Relaxed structures: I-4 ZnIn2Te4(100) on F-43m InP(100)

1 cell of ZnIn2Te4(100) on 4 of InP(100), with [010] along [001]; the film is strained by −4.3% and −4.9% in the plane and +4.7% along its normal. The learned potential PET-MAD placed the film on the substrate, for up to three pairs of terminations. DFT then relaxed up to 6 Å on each side of the interface, with the rest of the substrate held and the rest of the film rigid, and the same atoms of each slab alone.

The interface (48 In, 32 P, 32 Te and 8 Zn atoms), relaxed in r2SCAN+rVV10:
120
Lattice="4.162 4.162 0 -8.3241 8.3241 0 0 0 64" pbc="T T F"
P 0.004 6.188 7.032
P -4.158 10.35 7.032
In -1.606 6.25 8.854
In 1.603 6.253 8.865
In -5.768 10.412 8.854
In -2.56 10.415 8.865
P -2.086 4.17 10.266
P 2.081 4.167 10.263
P -6.248 8.332 10.266
P -2.081 8.329 10.263
In -0.003 0.025 11.761
In -0.002 4.137 11.757
In -4.165 4.187 11.761
In -4.164 8.3 11.757
P 0 2.081 13.226
P -4.162 6.243 13.226
P 0 6.243 13.226
P -4.162 10.405 13.226
In -2.081 2.081 14.697
In 2.081 2.081 14.697
In -6.243 6.243 14.697
In -2.081 6.243 14.697
P -2.081 4.162 16.169
P 2.081 4.162 16.169
P -6.243 8.324 16.169
P -2.081 8.324 16.169
In 0 0 17.64
In -4.162 4.162 17.64
In 0 4.162 17.64
In -4.162 8.324 17.64
P 0 2.081 19.112
P -4.162 6.243 19.112
P 0 6.243 19.112
P -4.162 10.405 19.112
In -2.081 2.081 20.583
In 2.081 2.081 20.583
In -6.243 6.243 20.583
In -2.081 6.243 20.583
P -2.081 4.162 22.055
P 2.081 4.162 22.055
P -6.243 8.324 22.055
P -2.081 8.324 22.055
In 0 0 23.526
In -4.162 4.162 23.526
In 0 4.162 23.526
In -4.162 8.324 23.526
P 0 2.081 24.998
P -4.162 6.243 24.998
P 0 6.243 24.998
P -4.162 10.405 24.998
In 2.082 2.089 26.447
In -2.078 2.144 26.47
In -2.079 6.242 26.486
In -2.086 10.341 26.465
P 2.014 4.183 27.91
P -6.194 8.306 27.904
P -2.113 4.182 27.983
P -2.018 8.31 27.985
In -0.008 0.048 29.212
In -0.03 4.543 29.427
In -4.126 7.951 29.365
In 0.026 8.291 29.629
Te -4.101 10.344 31
Te -0.206 2.153 31.055
P -3.741 6.19 31.079
P -0.305 6.305 31.135
In -5.763 6.205 32.515
Zn 1.558 6.252 32.459
In 2.019 2.099 32.766
Te -2.146 4.338 33.873
Te -2.188 8.067 34.028
Te 2.273 4.409 34.234
Te -6.425 8.202 34.385
In -0.077 4.168 35.735
Zn -4.162 8.363 35.742
In -0.026 8.332 35.758
Te -4.194 10.586 37.13
Te -0.142 1.848 37.273
Te -3.926 6.373 37.452
Te -0.197 6.239 37.589
In 2.049 2.096 38.978
Zn 2.037 6.268 38.971
In -2.1 10.41 38.959
Te -2.113 4.343 40.349
Te -2.223 8.091 40.493
Te 2.317 4.292 40.671
Te -6.44 8.32 40.809
In -0.019 4.167 42.178
Zn -4.206 8.349 42.191
In -0.032 8.339 42.197
Te -4.194 10.586 43.569
Te -0.142 1.848 43.712
Te -3.926 6.373 43.891
Te -0.197 6.239 44.028
In 2.049 2.096 45.417
Zn 2.037 6.268 45.411
In -2.1 10.41 45.398
Te -2.113 4.343 46.789
Te -2.223 8.091 46.932
Te 2.317 4.292 47.111
Te -6.44 8.32 47.248
In -0.019 4.167 48.618
Zn -4.206 8.349 48.63
In -0.032 8.339 48.637
Te -4.194 10.586 50.009
Te -0.142 1.848 50.152
Te -3.926 6.373 50.331
Te -0.197 6.239 50.468
In 2.049 2.086 51.836
In -2.109 10.395 51.839
Zn 2.052 6.261 51.855
Te -2.327 4.312 53.266
Te -2.063 8.068 53.365
Te 2.361 4.258 53.568
Te -6.46 8.336 53.684
In -0.081 4.764 54.724
Zn -4.176 7.795 54.79
In -4.266 4.282 55.425
Te -4.321 6.528 56.942
Te 0.139 6.168 56.996

The strained slab of I-4 ZnIn2Te4(100) alone (16 In, 32 Te and 8 Zn atoms), relaxed in r2SCAN+rVV10:
56
Lattice="4.162 4.162 0 -8.3241 8.3241 0 0 0 40.32" pbc="T T F"
Te -0.303 2.248 7.01
Te -4.088 10.212 6.956
In 1.955 2.175 8.499
Zn -1.568 2.062 9.16
In -2.689 10.492 9.223
Te -2.113 4.353 10.27
Te -2.185 8.049 10.402
Te 2.337 4.115 10.584
Te -6.395 8.565 10.681
In -4.174 4.18 12.135
In 0.007 4.181 12.095
Zn -4.196 8.338 12.108
Te -4.191 10.591 13.492
Te -0.139 1.853 13.636
Te -3.923 6.378 13.814
Te -0.194 6.244 13.952
In 2.052 2.101 15.34
Zn 2.04 6.273 15.334
In -2.097 10.415 15.322
Te -2.11 4.348 16.712
Te -2.22 8.096 16.856
Te 2.32 4.297 17.034
Te -6.437 8.325 17.171
In -0.016 4.172 18.541
In -0.029 8.344 18.56
Zn -4.204 8.354 18.554
Te -4.191 10.591 19.932
Te -0.139 1.853 20.075
Te -3.923 6.378 20.254
Te -0.194 6.244 20.391
In 2.052 2.101 21.78
Zn 2.04 6.273 21.773
In -2.097 10.415 21.761
Te -2.11 4.348 23.152
Te -2.22 8.096 23.295
Te 2.32 4.297 23.474
Te -6.437 8.325 23.611
In -0.016 4.172 24.981
In -0.029 8.344 25
Zn -4.204 8.354 24.993
Te -4.191 10.591 26.372
Te -0.139 1.853 26.515
Te -3.923 6.378 26.694
Te -0.194 6.244 26.831
In 2.052 2.091 28.198
Zn 2.055 6.266 28.217
In -2.106 10.4 28.202
Te -2.325 4.317 29.628
Te -2.06 8.073 29.728
Te 2.364 4.263 29.931
Te -6.457 8.341 30.046
In -0.078 4.769 31.086
Zn -4.173 7.8 31.152
In -4.263 4.287 31.788
Te -4.318 6.533 33.304
Te 0.142 6.173 33.358

The interface (48 In, 32 P, 32 Te and 8 Zn atoms), relaxed in r2SCAN+rVV10:
120
Lattice="4.162 4.162 0 -8.3241 8.3241 0 0 0 64" pbc="T T F"
In -0.001 0.005 7.387
In -4.163 4.167 7.387
P 0.001 2.387 7.595
P 0.001 5.946 7.592
P -4.161 6.549 7.595
P -4.161 10.108 7.592
In -2.08 6.242 9.147
In 2.078 6.243 9.148
In -6.242 10.404 9.147
In -2.084 10.405 9.148
P -2.088 4.161 10.636
P 2.088 4.16 10.636
P -6.25 8.323 10.636
P -2.074 8.322 10.636
In 0 0 12.099
In -4.162 4.162 12.099
In 0 4.162 12.099
In -4.162 8.324 12.099
P 0 2.081 13.571
P -4.162 6.243 13.571
P 0 6.243 13.571
P -4.162 10.405 13.571
In -2.081 2.081 15.042
In 2.081 2.081 15.042
In -6.243 6.243 15.042
In -2.081 6.243 15.042
P -2.081 4.162 16.514
P 2.081 4.162 16.514
P -6.243 8.324 16.514
P -2.081 8.324 16.514
In 0 0 17.985
In -4.162 4.162 17.985
In 0 4.162 17.985
In -4.162 8.324 17.985
P 0 2.081 19.457
P -4.162 6.243 19.457
P 0 6.243 19.457
P -4.162 10.405 19.457
In -2.081 2.081 20.928
In 2.081 2.081 20.928
In -6.243 6.243 20.928
In -2.081 6.243 20.928
P -2.081 4.162 22.4
P 2.081 4.162 22.4
P -6.243 8.324 22.4
P -2.081 8.324 22.4
In 0 0 23.871
In -4.162 4.162 23.871
In 0 4.162 23.871
In -4.162 8.324 23.871
P -0.056 2.084 25.317
P -4.173 6.246 25.347
P -4.2 10.396 25.314
P -0.025 6.207 25.402
In 2.019 2.036 26.785
In -6.286 6.337 26.789
In 2.079 6.006 26.863
In -2.131 6.343 26.871
P -1.832 8.446 28.317
P -2.143 3.974 28.389
P 2.418 3.981 28.372
P -6.614 8.366 28.362
In -4.225 8.38 28.807
In 0.209 3.878 29.487
Te 0.713 6.825 30.312
Te -3.929 6.306 30.749
In -0.941 2.839 31.912
In -1.574 6.97 32.062
Zn -5.407 6.917 32.712
Te 2.483 4.717 33.547
Te -5.837 9.295 33.468
Te -1.695 4.796 33.864
Te -1.366 8.937 34.061
Zn 0.47 4.913 35.296
In 0.389 0.736 35.361
In -3.793 9.048 35.369
Te 0.474 7.139 36.73
Te -3.798 6.725 36.874
Te 0.741 2.926 37.052
Te -3.853 11.116 37.19
In -1.594 2.8 38.559
Zn -5.782 6.983 38.572
In -1.608 6.973 38.578
Te -5.769 9.22 39.95
Te 2.445 4.644 40.093
Te -1.34 9.169 40.272
Te -1.772 4.873 40.409
In 0.473 0.73 41.798
Zn 0.461 4.902 41.792
In -3.675 9.043 41.779
Te 0.474 7.139 43.17
Te -3.798 6.725 43.313
Te 0.741 2.926 43.492
Te -3.853 11.116 43.629
In -1.594 2.8 44.999
Zn -5.782 6.983 45.011
In -1.608 6.973 45.018
Te -5.769 9.22 46.39
Te 2.445 4.644 46.533
Te -1.34 9.169 46.712
Te -1.772 4.873 46.849
In 0.473 0.73 48.238
Zn 0.461 4.902 48.231
In -3.675 9.043 48.219
Te 0.474 7.139 49.61
Te -3.798 6.725 49.753
Te 0.741 2.926 49.932
Te -3.853 11.116 50.069
In -1.603 2.786 51.44
In -1.607 6.962 51.437
Zn -5.766 6.975 51.455
Te -5.984 9.188 52.866
Te 2.605 4.621 52.966
Te -1.296 9.135 53.169
Te -1.792 4.889 53.284
In -3.737 9.64 54.324
Zn 0.492 4.348 54.39
In 0.401 0.834 55.026
Te 0.347 3.08 56.542
Te -3.517 11.045 56.596
